Relaxed structures: I4/mmm K2HgO2(001) on Fd-3m Si(100)

1 cell of K2HgO2(001) on 1 of Si(100), with [100] along [011]; the film is strained by −0.4% and −0.4% in the plane and +0.4% along its normal. The learned potential PET-MAD placed the film on the substrate, for up to three pairs of terminations. DFT then relaxed up to 6 Å on each side of the interface, with the rest of the substrate held and the rest of the film rigid, and the same atoms of each slab alone.

The strained slab of I4/mmm K2HgO2(001) alone (3 Hg, 6 K and 6 O atoms), relaxed in r2SCAN+rVV10:
15
Lattice="3.8403 0 0 0 3.8403 0 0 0 32" pbc="T T F"
K 0.033 0.013 6.628
O 1.953 1.934 7.028
Hg 1.949 1.93 8.998
O 1.945 1.927 10.966
K 0.025 0.007 11.367
K 1.945 1.927 13.612
O 0.025 0.007 14.012
Hg 0.025 0.007 16
O 0.025 0.007 17.987
K 1.945 1.927 18.387
K 0.025 0.007 20.632
O 1.94 1.926 21.021
Hg 1.949 1.929 22.992
O 1.953 1.93 24.966
K 0.032 0.009 25.396
